Relaxed structures: P63/mmc Sc2O2S(0001) on P-3c1 Mg4Nb2O9(0001)

7 cells of Sc2O2S(0001) on 3 of Mg4Nb2O9(0001), with [1-540] along [1-100]; the film is strained by −4.7% and −4.7% in the plane and +4.0% along its normal. The learned potential PET-MAD placed the film on the substrate, for up to three pairs of terminations. DFT then relaxed up to 6 Å on each side of the interface, with the rest of the substrate held and the rest of the film rigid, and the same atoms of each slab alone.

The interface (36 Mg, 18 Nb, 123 O, 21 S and 42 Sc atoms), relaxed in r2SCAN+rVV10:
240
Lattice="0 8.899 0 -7.7067 -4.4495 0 0 0 53.76" pbc="T T F"
Mg -5.14 2.964 7.153
Mg -0.002 2.964 7.153
Mg -2.571 7.414 7.153
O -5.865 -1.524 7.502
O -3.459 0.128 7.501
O -6.092 1.386 7.498
O -0.954 1.386 7.498
O -3.296 2.925 7.502
O -6.028 4.578 7.501
O -0.89 4.578 7.501
O -3.523 5.835 7.498
O -0.728 7.375 7.502
Nb -5.139 -0.003 8.316
Nb -2.571 4.447 8.316
Nb -0.002 8.896 8.316
Mg -2.57 1.481 8.887
Mg -5.139 5.93 8.887
Mg -0.001 5.93 8.887
O -6.963 -3.145 9.814
O -4.383 -1.299 9.817
O -6.643 -0.008 9.815
O -1.505 -0.008 9.815
O -4.394 1.305 9.814
O -6.952 3.15 9.817
O -1.814 3.15 9.817
O -4.074 4.442 9.815
O -1.825 5.754 9.814
Mg -2.57 -1.484 10.68
Mg -5.139 2.966 10.68
Mg -0.001 2.966 10.68
Nb -5.138 0 11.324
Nb 0 0 11.324
Nb -2.569 4.449 11.324
O -6.107 -1.422 12.135
O -3.422 -0.128 12.135
O -5.885 1.55 12.135
O -0.747 1.55 12.135
O -3.538 3.028 12.135
O -5.991 4.321 12.135
O -0.853 4.321 12.135
O -3.316 5.999 12.135
O -0.969 7.477 12.135
Mg -5.138 -2.966 13.084
Mg -2.569 1.483 13.084
Mg 0 5.933 13.084
Mg -2.569 -1.483 13.54
Mg -5.138 2.966 13.54
Mg 0 2.966 13.54
O -6.738 -3.028 14.489
O -4.391 -1.55 14.489
O -6.853 0.128 14.489
O -1.716 0.128 14.489
O -4.169 1.422 14.489
O -6.96 2.9 14.489
O -1.822 2.9 14.489
O -4.285 4.578 14.489
O -1.6 5.871 14.489
Nb -5.138 0 15.288
Nb 0 0 15.288
Nb -2.569 4.449 15.288
Mg -5.138 -2.966 15.98
Mg -2.569 1.483 15.98
Mg 0 5.933 15.98
O -5.883 -1.291 16.797
O -3.647 0 16.797
O -5.883 1.291 16.797
O -0.746 1.291 16.797
O -3.314 3.158 16.797
O -6.216 4.449 16.797
O -1.078 4.449 16.797
O -3.314 5.741 16.797
O -0.746 7.608 16.797
Mg -2.569 -1.483 17.614
Mg -5.138 2.966 17.614
Mg 0 2.966 17.614
Nb -5.138 0 18.305
Nb 0 0 18.305
Nb -2.569 4.449 18.305
O -6.96 -2.9 19.105
O -4.169 -1.422 19.105
O -6.853 -0.128 19.105
O -1.716 -0.128 19.105
O -4.391 1.55 19.105
O -6.738 3.028 19.105
O -1.6 3.028 19.105
O -4.285 4.321 19.105
O -1.822 5.999 19.105
Mg -5.138 -2.966 20.054
Mg -2.569 1.483 20.054
Mg 0 5.933 20.054
Mg -2.569 -1.483 20.51
Mg -5.138 2.966 20.51
Mg 0 2.966 20.51
O -5.885 -1.55 21.458
O -3.422 0.128 21.458
O -6.107 1.422 21.458
O -0.969 1.422 21.458
O -3.316 2.9 21.458
O -5.991 4.578 21.458
O -0.853 4.578 21.458
O -3.538 5.871 21.458
O -0.747 7.349 21.458
Nb -5.129 0.005 22.265
Nb -2.574 4.457 22.26
Nb -0.001 8.884 22.27
Mg -5.147 -2.969 22.925
Mg -7.696 1.486 22.947
Mg -2.577 1.498 22.917
O -4.388 -1.31 23.741
O -1.532 -0.007 23.727
O -1.832 5.777 23.726
O -6.641 -0.008 23.777
O -4.378 1.279 23.755
O -6.957 3.178 23.831
O -1.835 3.171 23.774
O -4.094 4.455 23.771
O -6.954 -3.171 23.851
Mg -5.109 2.909 24.624
Mg -2.591 -1.473 24.676
Mg -0.023 2.986 24.722
Nb -5.165 -0.116 25.271
Nb -0.179 0.106 25.281
Nb -2.494 4.51 25.256
O -6.056 -1.573 26.03
O -3.477 -0.131 26.041
O -1.065 1.578 25.966
O -0.791 4.435 26.021
O -3.263 6.024 26.004
O -0.992 7.513 26.01
O -5.757 1.482 26.1
O -3.646 3.296 26.151
Mg -7.596 1.61 26.581
Mg -2.919 1.596 26.635
O -6.433 4.399 26.627
Mg -5.042 5.748 26.567
O -7.157 2.239 28.522
O -3.608 1.751 28.61
Sc -6.682 4.288 28.637
O -4.764 5.144 28.561
O -0.469 1.169 28.731
O -5.916 -0.736 28.781
O -1.541 4.356 28.786
O -2.627 -1.367 28.87
Sc -5.54 1.155 29.291
Sc -3.37 3.733 29.284
Sc -0.057 3.065 29.369
Sc -4.458 -1.957 29.509
Sc -2.208 0.489 29.527
Sc -1.22 6.238 29.506
S -5.236 3.104 31.001
S -6.314 -2.649 31.189
S -4.112 -0.057 31.215
S -7.382 0.541 31.179
S -1.907 2.465 31.181
S -3.031 5.591 31.211
S -0.757 8.15 31.209
Sc -4.49 -2.005 33.019
Sc -2.262 0.538 33.019
Sc -5.574 1.186 32.996
Sc -0.056 3.082 32.997
Sc -3.367 3.717 32.997
Sc -6.673 4.364 32.957
Sc -1.163 6.268 33.018
O -2.644 -1.369 33.582
O -5.938 -0.713 33.591
O -0.43 1.178 33.58
O -3.742 1.82 33.568
O -7.027 2.457 33.569
O -1.536 4.354 33.576
O -4.839 4.975 33.569
O -4.47 -1.999 35.264
O -2.268 0.543 35.264
O -5.571 1.179 35.264
O -0.067 3.086 35.264
O -3.37 3.722 35.264
O -6.672 4.357 35.264
O -1.167 6.264 35.264
Sc -2.635 -1.363 35.845
Sc -5.938 -0.728 35.845
Sc -0.433 1.179 35.845
Sc -3.736 1.815 35.845
Sc -7.039 2.451 35.845
Sc -1.534 4.357 35.845
Sc -4.837 4.993 35.845
S -6.304 -2.635 37.672
S -4.103 -0.092 37.672
S -7.405 0.543 37.672
S -1.901 2.45 37.672
S -5.203 3.086 37.672
S -3.002 5.628 37.672
S -0.8 8.171 37.672
Sc -2.635 -1.364 39.5
Sc -5.938 -0.729 39.5
Sc -0.433 1.178 39.5
Sc -3.736 1.814 39.5
Sc -7.039 2.45 39.5
Sc -1.534 4.356 39.5
Sc -4.837 4.992 39.5
O -4.47 -2 40.082
O -2.268 0.543 40.082
O -5.571 1.179 40.082
O -0.067 3.086 40.082
O -3.37 3.721 40.082
O -6.672 4.357 40.082
O -1.167 6.264 40.082
O -2.635 -1.364 41.767
O -5.938 -0.728 41.767
O -0.433 1.179 41.767
O -3.736 1.814 41.767
O -7.039 2.45 41.767
O -1.534 4.357 41.767
O -4.837 4.992 41.767
Sc -4.47 -2.001 42.34
Sc -2.268 0.542 42.34
Sc -5.571 1.177 42.34
Sc -0.066 3.084 42.34
Sc -3.369 3.72 42.34
Sc -6.672 4.356 42.34
Sc -1.167 6.263 42.34
S -6.305 -2.637 44.165
S -4.103 -0.095 44.165
S -7.406 0.541 44.165
S -1.901 2.448 44.165
S -5.204 3.083 44.165
S -3.002 5.626 44.165
S -0.8 8.169 44.165
Sc -4.472 -2.001 45.979
Sc -2.27 0.542 45.979
Sc -5.573 1.177 45.979
Sc -0.068 3.084 45.979
Sc -3.371 3.72 45.979
Sc -6.674 4.356 45.979
Sc -1.169 6.263 45.979
O -2.636 -1.364 46.626
O -5.939 -0.729 46.626
O -0.434 1.178 46.626
O -3.737 1.814 46.626
O -7.039 2.45 46.626
O -1.535 4.356 46.626
O -4.838 4.992 46.626

The strained slab of P63/mmc Sc2O2S(0001) alone (42 O, 21 S and 42 Sc atoms), relaxed in r2SCAN+rVV10:
105
Lattice="0 8.899 0 -7.7067 -4.4495 0 0 0 32" pbc="T T F"
O -2.63 -1.361 7.05
O -5.933 -0.725 7.05
O -0.428 1.182 7.05
O -3.731 1.817 7.05
O -7.034 2.453 7.05
O -1.529 4.36 7.05
O -4.832 4.996 7.05
Sc -4.465 -1.996 7.688
Sc -2.263 0.546 7.687
Sc -5.566 1.182 7.688
Sc -0.061 3.089 7.688
Sc -3.364 3.725 7.688
Sc -6.667 4.36 7.688
Sc -1.162 6.267 7.688
S -6.3 -2.632 9.504
S -4.098 -0.089 9.504
S -7.401 0.547 9.504
S -1.896 2.454 9.504
S -5.199 3.089 9.504
S -2.997 5.632 9.504
S -0.795 8.174 9.504
Sc -4.465 -1.996 11.328
Sc -2.263 0.546 11.327
Sc -5.566 1.182 11.328
Sc -0.061 3.089 11.328
Sc -3.364 3.724 11.328
Sc -6.667 4.36 11.328
Sc -1.162 6.267 11.328
O -2.63 -1.361 11.905
O -5.933 -0.725 11.905
O -0.428 1.182 11.905
O -3.731 1.817 11.905
O -7.034 2.453 11.905
O -1.529 4.36 11.905
O -4.832 4.996 11.905
O -4.465 -1.996 13.589
O -2.263 0.546 13.589
O -5.566 1.182 13.589
O -0.061 3.089 13.589
O -3.364 3.725 13.589
O -6.667 4.36 13.589
O -1.162 6.267 13.589
Sc -2.63 -1.36 14.17
Sc -5.932 -0.725 14.17
Sc -0.428 1.182 14.17
Sc -3.731 1.818 14.17
Sc -7.033 2.454 14.17
Sc -1.529 4.361 14.17
Sc -4.832 4.996 14.17
S -6.299 -2.632 15.997
S -4.097 -0.089 15.997
S -7.4 0.546 15.997
S -1.895 2.453 15.997
S -5.198 3.089 15.997
S -2.996 5.632 15.997
S -0.794 8.174 15.997
Sc -2.63 -1.361 17.825
Sc -5.933 -0.726 17.825
Sc -0.428 1.181 17.825
Sc -3.731 1.817 17.825
Sc -7.034 2.453 17.825
Sc -1.529 4.36 17.825
Sc -4.832 4.995 17.825
O -4.465 -1.996 18.407
O -2.263 0.546 18.407
O -5.566 1.182 18.407
O -0.061 3.089 18.407
O -3.364 3.724 18.407
O -6.667 4.36 18.407
O -1.162 6.267 18.407
O -2.63 -1.361 20.092
O -5.933 -0.725 20.092
O -0.428 1.182 20.092
O -3.731 1.817 20.092
O -7.033 2.453 20.092
O -1.529 4.36 20.092
O -4.832 4.996 20.092
Sc -4.465 -1.998 20.664
Sc -2.263 0.545 20.664
Sc -5.566 1.181 20.664
Sc -0.061 3.088 20.664
Sc -3.364 3.723 20.664
Sc -6.667 4.359 20.664
Sc -1.162 6.266 20.664
S -6.3 -2.634 22.49
S -4.098 -0.092 22.49
S -7.401 0.544 22.49
S -1.896 2.451 22.49
S -5.199 3.087 22.49
S -2.997 5.629 22.49
S -0.795 8.172 22.49
Sc -4.466 -1.998 24.303
Sc -2.264 0.545 24.303
Sc -5.567 1.181 24.303
Sc -0.062 3.087 24.303
Sc -3.365 3.723 24.303
Sc -6.668 4.359 24.303
Sc -1.163 6.266 24.303
O -2.63 -1.361 24.951
O -5.933 -0.726 24.951
O -0.428 1.181 24.951
O -3.731 1.817 24.951
O -7.034 2.453 24.951
O -1.529 4.36 24.951
O -4.832 4.995 24.951
